Relaxed surfaces of Cu2TeSeSr2Ba2ScMgO5F (Pmma)

Miller indices refer to the conventional cell with roughly a = 5.8 Å, b = 5.8 Å, c = 15.9 Å. A slab's termination, or an adsorbate's site, needn't be the most stable one. Unless it was free, the lattice is the bulk crystal's, which may come from another functional.

A (001) slab (4 Ba, 4 Cu, 2 F, 2 Mg, 10 O, 2 Sc, 2 Se, 4 Sr and 2 Te atoms), relaxed in r2SCAN+rVV10:
32
Lattice="5.7598 0 0 0 5.7785 0 0 0 29.3716" pbc="T T F"
O 4.32 0 7.768
F 1.44 2.889 7.773
Ba 1.44 0 8.103
Ba 4.32 2.889 8.099
Sc 4.32 0 9.74
Mg 1.44 2.889 9.883
O 0.016 1.462 9.995
O 2.864 1.462 9.995
O 0.016 4.317 9.995
O 2.864 4.317 9.995
Sr 1.44 0 11.579
Sr 4.32 2.889 11.562
Se 1.44 2.889 13.092
Te 4.32 0 13.186
Cu 0 1.615 14.686
Cu 2.88 1.615 14.686
Cu 0 4.163 14.686
Cu 2.88 4.163 14.686
Te 1.44 0 16.186
Se 4.32 2.889 16.28
Sr 4.32 0 17.793
Sr 1.44 2.889 17.809
O 2.896 1.462 19.377
O 5.744 1.462 19.377
O 2.896 4.317 19.377
O 5.744 4.317 19.377
Mg 4.32 2.889 19.488
Sc 1.44 0 19.632
Ba 4.32 0 21.269
Ba 1.44 2.889 21.272
O 1.44 0 21.603
F 4.32 2.889 21.599

A (001) slab (8 Ba, 8 Cu, 4 F, 4 Mg, 20 O, 4 Sc, 4 Se, 8 Sr and 4 Te atoms), relaxed in r2SCAN+rVV10 with the first 36 atoms held:
64
Lattice="5.7598 0 0 0 5.7785 0 0 0 45.2151" pbc="T T F"
Cu 0 1.59 14.686
Cu 2.88 1.59 14.686
Cu 0 4.188 14.686
Cu 2.88 4.188 14.686
Te 1.44 0 16.173
Se 4.32 2.889 16.248
Sr 4.32 0 17.711
Sr 1.44 2.889 17.685
O 2.885 1.464 19.228
O 5.755 1.464 19.228
O 2.885 4.315 19.228
O 5.755 4.315 19.228
Mg 4.32 2.889 19.306
Sc 1.44 0 19.469
Ba 1.44 2.889 21.052
Ba 4.32 0 21.155
O 1.44 0 21.47
F 4.32 2.889 21.472
O 4.32 0 23.745
F 1.44 2.889 23.744
Ba 1.44 0 24.06
Ba 4.32 2.889 24.163
Sc 4.32 0 25.746
Mg 1.44 2.889 25.91
O 0.005 1.464 25.988
O 2.875 1.464 25.988
O 0.005 4.315 25.988
O 2.875 4.315 25.988
Sr 1.44 0 27.504
Sr 4.32 2.889 27.53
Te 4.32 0 29.042
Se 1.44 2.889 28.967
Cu 0 1.59 30.529
Cu 2.88 1.59 30.529
Cu 0 4.188 30.529
Cu 2.88 4.188 30.529
O 4.32 0 7.748
F 1.44 2.889 7.751
Ba 1.44 0 8.082
Ba 4.32 2.889 8.079
Sc 4.32 0 9.72
Mg 1.44 2.889 9.863
O 0.016 1.462 9.975
O 2.864 1.462 9.975
O 0.016 4.317 9.975
O 2.864 4.317 9.975
Sr 4.32 2.889 11.544
Sr 1.44 0 11.558
Se 1.44 2.889 13.089
Te 4.32 0 13.161
Te 1.44 0 32.055
Se 4.32 2.889 32.126
Sr 4.32 0 33.658
Sr 1.44 2.889 33.671
O 2.896 1.462 35.24
O 5.744 1.462 35.24
O 2.896 4.317 35.24
O 5.744 4.317 35.24
Mg 4.32 2.889 35.352
Sc 1.44 0 35.495
Ba 4.32 0 37.133
Ba 1.44 2.889 37.136
O 1.44 0 37.467
F 4.32 2.889 37.464
